Relaxed structures from a DFT study of Sn on Hf's site next to a vacancy of O in HfO2 (P21/c)

They can include metastable forms and reference structures, such as a clean host or a free molecule. Learned potentials proposed many of the starting structures, and made any amorphous part.

A periodic cell (Hf47O95Sn, charge -1, net moment 1 μB), relaxed in DD-r2SCAN (22% exact exchange):
143
Lattice="-4.2408 10.328 -5.2028 4.2408 10.328 5.2028 11.0645 -5.164 -5.2028" pbc="T T T"
Hf 7.703 7.52 -8.869
O 6.062 6.518 -8.046
O 6.533 3.792 -7.838
O 6.643 9.095 -7.697
O 3.336 6.892 -6.983
O 8.479 6.968 -7.002
O 8.424 1.805 -6.934
Hf 5.067 2.818 -6.725
Hf 5.128 7.877 -6.71
Hf -0.03 7.956 -6.722
Hf 7.279 0.209 -6.283
Sn 7.846 5.101 -6.257
Hf 2.182 5.375 -6.28
Hf 2.212 10.523 -6.281
Hf 7.284 10.537 -6.286
O 9.022 -0.842 -6.03
O 3.876 4.305 -6.009
O -1.193 9.461 -6
O 3.924 9.451 -6.01
O 9.035 9.513 -6.023
O 10.844 -3.846 -5.355
O 5.709 1.282 -5.326
O 10.834 1.318 -5.312
O 0.6 6.496 -5.304
O 10.81 6.496 -5.294
O 0.628 11.652 -5.313
O 5.715 11.661 -5.32
O 10.819 11.674 -5.308
O 5.594 6.579 -5.183
O 6.119 3.73 -5.056
O 1.109 8.992 -5.089
O 6.254 9.023 -5.096
O 8.014 0.847 -4.39
O 2.88 5.993 -4.373
O -2.177 11.184 -4.395
O 2.923 11.172 -4.386
O 8.026 11.203 -4.396
O 8.083 6.012 -4.307
Hf 4.679 4.968 -4.153
Hf 9.73 -0.23 -4.108
Hf -0.458 10.123 -4.126
Hf 4.653 10.097 -4.136
Hf 9.733 10.112 -4.114
Hf 9.753 15.29 -4.099
Hf 9.801 4.986 -4.006
Hf 6.843 2.359 -3.693
Hf 11.953 2.359 -3.681
Hf 1.769 7.528 -3.686
Hf 6.838 7.506 -3.703
Hf 11.967 7.553 -3.671
Hf 1.756 12.694 -3.691
Hf 6.847 12.702 -3.68
Hf 11.92 12.72 -3.688
O 8.604 3.426 -3.461
O 8.548 -1.698 -3.407
O 3.473 3.447 -3.397
O -1.651 8.641 -3.357
O 3.474 8.597 -3.406
O 8.58 8.603 -3.411
O -1.613 13.787 -3.418
O 3.474 13.757 -3.423
O 8.483 13.826 -3.395
O 5.292 1.249 -2.712
O 10.388 1.26 -2.716
O 0.162 6.436 -2.696
O 5.282 6.402 -2.656
O 10.419 6.426 -2.666
O 10.403 11.535 -2.707
O 0.189 11.582 -2.709
O 5.275 11.572 -2.714
O 5.277 16.744 -2.704
O 5.766 -1.249 -2.488
O 0.678 3.928 -2.495
O 5.792 3.911 -2.481
O 10.898 3.913 -2.472
O 0.67 9.079 -2.486
O 5.772 9.067 -2.5
O 10.886 9.056 -2.482
O 5.751 14.243 -2.488
O 0.696 14.254 -2.494
O 2.497 1.724 -1.794
O 7.592 1.73 -1.781
O 12.687 1.735 -1.802
O 2.471 6.894 -1.781
O 7.582 6.895 -1.778
O 12.71 6.891 -1.785
O 7.584 12.041 -1.797
O 2.476 12.055 -1.785
O 2.48 17.225 -1.783
Hf -0.876 2.792 -1.517
Hf 4.219 2.798 -1.53
Hf 9.309 2.787 -1.519
Hf -0.857 7.908 -1.535
Hf 4.212 7.951 -1.517
Hf 9.296 7.962 -1.511
Hf -0.888 13.147 -1.526
Hf 4.208 13.119 -1.523
Hf 1.325 0.212 -1.093
Hf 1.335 5.36 -1.069
Hf 6.419 5.377 -1.08
Hf 6.419 10.54 -1.093
Hf 1.312 10.55 -1.083
Hf 1.319 15.713 -1.07
Hf 11.542 5.385 -1.044
O 3.053 4.309 -0.804
O 8.154 4.316 -0.828
O 13.248 4.303 -0.799
O 3.023 9.466 -0.808
O 8.133 9.463 -0.804
O 3.042 14.64 -0.812
O 4.853 6.5 -0.09
O 9.945 6.497 -0.098
O 4.852 11.652 -0.121
O 0.242 3.827 0.11
O 5.348 3.831 0.112
O 10.432 3.834 0.108
O 0.138 8.991 0.086
O 5.335 8.996 0.1
O 10.443 8.993 0.108
O 0.254 14.171 0.12
O 5.332 14.153 0.106
O 0.268 19.332 0.068
O 2.062 6.025 0.816
O 7.15 6.014 0.822
O 12.244 6.029 0.812
O 2.035 11.172 0.816
O 7.153 11.183 0.805
O 2.057 16.344 0.834
Hf 3.79 4.953 1.091
Hf 8.88 4.957 1.082
Hf 3.778 10.122 1.073
Hf 8.882 10.12 1.078
Hf 3.777 15.281 1.075
Hf 5.99 7.536 1.521
Hf 11.1 7.542 1.535
Hf 6.012 12.707 1.516
O 2.598 8.614 1.784
O 7.709 8.604 1.794
O 2.629 13.756 1.781
O 4.424 6.423 2.502
O 4.437 11.589 2.472
O 4.907 9.083 2.688
Hf 3.347 7.967 3.679

A periodic cell (Hf47O95Sn, charge +2), relaxed in r2SCAN:
143
Lattice="-4.2421 10.3633 -5.2226 4.2421 10.3633 5.2226 11.0983 -5.1817 -5.2226" pbc="T T T"
Hf 7.723 7.658 -9.062
O 6.552 6.473 -7.813
O 6.598 3.917 -7.702
O 6.705 9.107 -7.748
O 8.452 1.774 -6.987
O 3.425 6.871 -7.04
Hf 5.035 2.764 -6.745
Hf -0.002 8.009 -6.74
Hf 5.108 7.995 -6.735
Hf 7.291 0.215 -6.308
Hf 2.198 5.394 -6.318
Hf 2.199 10.575 -6.313
Hf 7.322 10.569 -6.319
Sn 7.203 5.229 -6.217
O 9.025 -0.841 -6.05
O 9.066 4.454 -6.148
O 3.904 4.286 -6.009
O 9.002 9.352 -5.999
O -1.196 9.519 -6.018
O 3.931 9.49 -6.047
O 5.749 11.69 -5.351
O 10.829 -3.831 -5.326
O 5.722 1.331 -5.323
O 10.853 1.348 -5.344
O 0.629 6.521 -5.339
O 5.696 6.468 -5.33
O 10.87 6.563 -5.344
O 0.63 11.691 -5.322
O 10.851 11.696 -5.332
O 6.215 3.825 -5.082
O 1.119 9.038 -5.115
O 6.228 9.01 -5.12
O 8.128 6.22 -4.65
O 8.032 0.857 -4.394
O 2.916 6.046 -4.406
O 2.946 11.224 -4.417
O 8.063 11.221 -4.44
O -2.192 11.257 -4.347
Hf 9.781 5.002 -4.156
Hf 9.75 -0.19 -4.145
Hf 4.606 4.964 -4.101
Hf 4.661 10.141 -4.135
Hf 9.763 10.135 -4.122
Hf -0.467 10.161 -4.127
Hf 9.775 15.307 -4.14
Hf 6.863 2.361 -3.67
Hf 11.977 2.377 -3.701
Hf 1.755 7.573 -3.706
Hf 6.866 7.566 -3.701
Hf 12.001 7.554 -3.685
Hf 1.789 12.725 -3.714
Hf 6.861 12.723 -3.719
Hf 11.984 12.732 -3.688
O 8.567 3.526 -3.453
O 8.658 -1.77 -3.435
O 3.458 3.454 -3.387
O -1.632 8.626 -3.44
O 3.484 8.637 -3.423
O 8.57 8.666 -3.382
O 3.484 13.823 -3.42
O 8.588 13.803 -3.433
O -1.652 13.744 -3.285
O 5.295 1.247 -2.705
O 10.408 1.261 -2.731
O 5.301 6.439 -2.719
O 10.41 6.43 -2.738
O 0.179 6.463 -2.724
O 5.287 11.613 -2.73
O 10.407 11.604 -2.718
O 0.163 11.653 -2.705
O 5.32 16.807 -2.721
O 5.821 -1.263 -2.502
O 0.677 3.943 -2.511
O 5.774 3.917 -2.479
O 10.913 3.923 -2.504
O 0.681 9.126 -2.507
O 5.796 9.097 -2.5
O 10.902 9.095 -2.501
O 0.721 14.328 -2.482
O 5.8 14.282 -2.506
O 7.652 6.83 -1.871
O 2.478 1.722 -1.777
O 7.625 1.727 -1.805
O 12.743 1.688 -1.815
O 2.505 6.902 -1.803
O 12.719 6.906 -1.8
O 7.598 12.049 -1.828
O 2.483 12.104 -1.794
O 2.513 17.304 -1.793
Hf -0.91 2.819 -1.553
Hf 4.208 2.794 -1.502
Hf 9.341 2.817 -1.53
Hf -0.902 7.998 -1.548
Hf 4.221 7.982 -1.522
Hf 9.331 7.984 -1.52
Hf 4.229 13.172 -1.521
Hf -0.677 13.266 -1.478
Hf 1.319 0.208 -1.076
Hf 1.322 5.42 -1.105
Hf 6.437 5.386 -1.082
Hf 11.555 5.388 -1.085
Hf 1.339 10.575 -1.089
Hf 6.423 10.563 -1.079
Hf 1.375 15.82 -1.068
O 3.005 4.273 -0.751
O 8.151 4.297 -0.796
O 13.282 4.303 -0.786
O 3.041 9.492 -0.81
O 8.137 9.46 -0.786
O 3.064 14.698 -0.812
O 4.846 6.491 -0.102
O 10.006 6.508 -0.11
O 4.854 11.687 -0.111
O 5.34 3.842 0.136
O 10.473 3.844 0.104
O 0.224 3.87 0.062
O 0.19 9.048 0.104
O 5.349 9.013 0.115
O 10.477 9.028 0.112
O 0.294 14.249 0.119
O 5.365 14.201 0.107
O 0.246 19.394 0.133
O 2.046 6.022 0.823
O 12.331 6.048 0.819
O 7.191 6.07 0.798
O 2.049 11.208 0.822
O 7.178 11.236 0.807
O 2.074 16.421 0.832
Hf 3.773 4.972 1.093
Hf 8.904 4.966 1.089
Hf 3.781 10.143 1.096
Hf 8.896 10.141 1.091
Hf 3.809 15.335 1.084
Hf 6.008 7.562 1.524
Hf 11.131 7.552 1.521
Hf 5.991 12.727 1.528
O 2.601 8.63 1.804
O 7.724 8.652 1.821
O 2.616 13.818 1.787
O 4.44 6.443 2.501
O 4.418 11.62 2.506
O 4.917 9.112 2.736
Hf 3.353 7.977 3.697

A periodic cell (Hf47O95Sn), relaxed in r2SCAN:
143
Lattice="-4.2421 10.3633 -5.2226 4.2421 10.3633 5.2226 11.0983 -5.1817 -5.2226" pbc="T T T"
Hf 7.735 7.537 -8.916
O 6.111 6.516 -8.065
O 6.614 3.922 -7.762
O 6.671 9.127 -7.725
O 3.38 6.907 -7.011
O 8.443 6.973 -6.999
O 8.455 1.823 -6.945
Hf 5.092 2.82 -6.747
Hf 5.165 7.909 -6.75
Hf -0.019 7.983 -6.746
Hf 7.307 0.217 -6.301
Hf 2.204 5.398 -6.311
Hf 2.227 10.559 -6.305
Hf 7.308 10.577 -6.313
Sn 7.69 5.154 -6.215
O 9.053 -0.836 -6.058
O 3.91 4.311 -6.035
O -1.197 9.484 -6.02
O 3.943 9.479 -6.043
O 9.049 9.533 -6.034
O 10.868 -3.861 -5.377
O 5.86 6.442 -5.361
O 5.73 1.306 -5.337
O 10.875 1.31 -5.338
O 0.626 6.513 -5.32
O 10.803 6.5 -5.32
O 0.632 11.692 -5.331
O 5.737 11.696 -5.345
O 10.846 11.712 -5.332
O 6.205 3.767 -5.097
O 1.123 9.022 -5.113
O 6.244 9.008 -5.114
O 8.04 0.835 -4.393
O 2.958 6.051 -4.419
O -2.172 11.225 -4.413
O 2.936 11.211 -4.401
O 8.044 11.227 -4.408
Hf 4.705 4.967 -4.166
O 8.117 6.044 -4.204
Hf 4.669 10.136 -4.15
Hf 9.767 -0.237 -4.126
Hf -0.448 10.156 -4.143
Hf 9.769 10.15 -4.127
Hf 9.781 15.349 -4.119
Hf 9.817 5.018 -4.004
Hf 6.877 2.354 -3.699
Hf 11.977 2.361 -3.705
Hf 6.881 7.546 -3.704
Hf 1.792 7.555 -3.712
Hf 11.996 7.578 -3.684
Hf 1.762 12.735 -3.702
Hf 6.875 12.742 -3.699
Hf 11.959 12.771 -3.694
O 8.632 3.43 -3.486
O 8.594 -1.728 -3.427
O 3.498 3.463 -3.422
O 3.49 8.633 -3.425
O 8.605 8.645 -3.409
O -1.656 8.685 -3.353
O -1.623 13.821 -3.417
O 3.488 13.805 -3.437
O 8.575 13.828 -3.427
O 5.31 1.251 -2.718
O 10.411 1.265 -2.734
O 5.299 6.444 -2.733
O 0.166 6.459 -2.712
O 10.445 6.453 -2.668
O 0.179 11.618 -2.715
O 5.294 11.621 -2.729
O 10.434 11.616 -2.72
O 5.299 16.799 -2.71
O 5.79 -1.259 -2.496
O 0.688 3.947 -2.51
O 5.813 3.931 -2.5
O 10.927 3.938 -2.491
O 0.691 9.106 -2.509
O 5.79 9.113 -2.501
O 10.916 9.109 -2.489
O 0.689 14.295 -2.495
O 5.788 14.292 -2.502
O 2.508 1.729 -1.803
O 7.617 1.74 -1.783
O 12.712 1.735 -1.814
O 2.491 6.903 -1.803
O 12.74 6.925 -1.785
O 2.486 12.094 -1.79
O 7.607 12.09 -1.8
O 2.49 17.276 -1.79
O 7.579 6.964 -1.737
Hf -0.833 7.894 -1.577
Hf -0.874 2.809 -1.525
Hf 4.24 2.806 -1.532
Hf 9.338 2.802 -1.526
Hf 4.226 7.989 -1.523
Hf 9.321 8.006 -1.498
Hf -0.917 13.177 -1.523
Hf 4.223 13.17 -1.531
Hf 1.329 0.219 -1.1
Hf 1.352 5.373 -1.072
Hf 6.442 5.406 -1.092
Hf 11.57 5.412 -1.051
Hf 1.309 10.591 -1.095
Hf 6.433 10.586 -1.095
Hf 1.314 15.769 -1.08
O 3.06 4.307 -0.8
O 8.181 4.343 -0.843
O 13.279 4.324 -0.814
O 3.014 9.487 -0.811
O 8.16 9.518 -0.804
O 3.044 14.69 -0.813
O 4.862 6.516 -0.114
O 9.968 6.526 -0.092
O 4.854 11.696 -0.123
O 0.053 9.025 0.043
O 0.248 3.833 0.109
O 5.368 3.842 0.111
O 10.467 3.844 0.107
O 5.342 9.029 0.108
O 10.475 9.031 0.115
O 0.248 14.209 0.121
O 5.356 14.207 0.104
O 0.256 19.395 0.101
O 2.07 6.043 0.822
O 7.162 6.024 0.832
O 12.272 6.039 0.824
O 2.019 11.205 0.818
O 7.169 11.226 0.814
O 2.059 16.424 0.844
Hf 3.8 4.956 1.1
Hf 8.902 4.971 1.087
Hf 3.778 10.151 1.082
Hf 8.899 10.153 1.091
Hf 3.781 15.326 1.071
Hf 6 7.553 1.522
Hf 11.122 7.565 1.542
Hf 6.019 12.746 1.517
O 2.584 8.644 1.785
O 7.721 8.633 1.8
O 2.626 13.805 1.783
O 4.425 6.442 2.503
O 4.437 11.63 2.478
O 4.905 9.112 2.711
Hf 3.342 7.997 3.696

A periodic cell (Hf47O95Sn, charge -1, net moment 1 μB), relaxed in r2SCAN:
143
Lattice="-4.2421 10.3633 -5.2226 4.2421 10.3633 5.2226 11.0983 -5.1817 -5.2226" pbc="T T T"
Hf 7.734 7.541 -8.904
O 6.088 6.534 -8.074
O 6.567 3.812 -7.858
O 6.674 9.127 -7.725
O 8.455 1.814 -6.955
O 3.357 6.917 -7.007
O 8.508 6.997 -7.029
Hf 5.088 2.83 -6.749
Hf 5.155 7.907 -6.733
Hf -0.017 7.988 -6.745
Hf 7.305 0.215 -6.308
Sn 7.861 5.107 -6.285
Hf 2.195 5.399 -6.306
Hf 2.226 10.564 -6.306
Hf 7.309 10.577 -6.313
O 9.05 -0.844 -6.056
O 3.895 4.321 -6.035
O -1.189 9.493 -6.025
O 3.942 9.483 -6.037
O 9.064 9.547 -6.048
O 10.872 -3.859 -5.377
O 5.727 1.289 -5.348
O 10.864 1.321 -5.333
O 0.607 6.518 -5.326
O 10.839 6.518 -5.317
O 0.635 11.693 -5.336
O 5.733 11.701 -5.343
O 10.849 11.716 -5.33
O 5.616 6.595 -5.209
O 6.15 3.748 -5.079
O 1.123 9.022 -5.106
O 6.28 9.051 -5.115
O 8.04 0.848 -4.404
O 2.897 6.014 -4.388
O -2.173 11.222 -4.41
O 2.939 11.21 -4.401
O 8.053 11.24 -4.41
O 8.111 6.034 -4.31
Hf 4.699 4.981 -4.166
Hf 4.673 10.126 -4.151
Hf 9.76 -0.236 -4.123
Hf 9.763 10.141 -4.128
Hf -0.451 10.153 -4.139
Hf 9.783 15.339 -4.114
Hf 9.831 4.999 -4.02
Hf 6.864 2.362 -3.708
Hf 11.985 2.362 -3.697
Hf 1.778 7.549 -3.702
Hf 6.859 7.526 -3.718
Hf 11.998 7.575 -3.686
Hf 1.764 12.733 -3.707
Hf 6.867 12.74 -3.697
Hf 11.952 12.759 -3.704
O 8.628 3.437 -3.478
O 8.573 -1.708 -3.425
O 3.485 3.457 -3.414
O 3.486 8.626 -3.422
O 8.603 8.633 -3.425
O -1.653 8.672 -3.37
O -1.612 13.835 -3.435
O 3.486 13.804 -3.438
O 8.51 13.869 -3.412
O 5.305 1.253 -2.725
O 10.412 1.263 -2.729
O 5.294 6.425 -2.669
O 10.444 6.449 -2.677
O 0.165 6.457 -2.708
O 0.19 11.622 -2.722
O 5.288 11.611 -2.727
O 10.428 11.577 -2.72
O 5.29 16.801 -2.715
O 5.787 -1.253 -2.495
O 0.687 3.942 -2.502
O 5.812 3.925 -2.491
O 10.931 3.927 -2.478
O 0.68 9.111 -2.494
O 5.792 9.1 -2.507
O 10.919 9.089 -2.489
O 0.706 14.304 -2.502
O 5.773 14.292 -2.496
O 2.507 1.73 -1.799
O 7.614 1.737 -1.786
O 12.721 1.741 -1.806
O 2.482 6.918 -1.786
O 7.601 6.922 -1.778
O 12.743 6.916 -1.788
O 2.487 12.097 -1.791
O 7.604 12.083 -1.801
O 2.49 17.283 -1.788
Hf -0.874 2.807 -1.521
Hf 4.233 2.812 -1.535
Hf 9.335 2.802 -1.524
Hf -0.851 7.937 -1.539
Hf 4.226 7.983 -1.521
Hf 9.321 7.995 -1.514
Hf -0.889 13.196 -1.532
Hf 4.222 13.169 -1.527
Hf 1.328 0.218 -1.098
Hf 1.339 5.383 -1.074
Hf 6.434 5.401 -1.085
Hf 11.568 5.409 -1.05
Hf 1.315 10.592 -1.089
Hf 6.433 10.58 -1.099
Hf 1.322 15.771 -1.076
O 3.061 4.324 -0.81
O 8.172 4.332 -0.834
O 13.278 4.319 -0.805
O 3.029 9.499 -0.814
O 8.151 9.499 -0.809
O 3.049 14.69 -0.817
O 4.861 6.523 -0.093
O 9.964 6.521 -0.099
O 4.859 11.693 -0.124
O 0.246 3.839 0.112
O 5.364 3.843 0.113
O 10.459 3.847 0.11
O 0.141 9.02 0.087
O 5.351 9.027 0.103
O 10.47 9.025 0.111
O 0.258 14.219 0.123
O 5.348 14.2 0.108
O 0.271 19.399 0.073
O 2.067 6.045 0.821
O 7.166 6.033 0.828
O 12.27 6.047 0.819
O 2.04 11.21 0.821
O 7.17 11.222 0.81
O 2.062 16.402 0.84
Hf 3.8 4.965 1.096
Hf 8.9 4.969 1.088
Hf 3.786 10.152 1.08
Hf 8.902 10.151 1.084
Hf 3.786 15.329 1.08
Hf 6 7.557 1.526
Hf 11.121 7.563 1.54
Hf 6.022 12.746 1.52
O 2.599 8.643 1.788
O 7.722 8.634 1.798
O 2.63 13.803 1.785
O 4.426 6.445 2.51
O 4.439 11.628 2.48
O 4.917 9.115 2.702
Hf 3.35 7.999 3.695
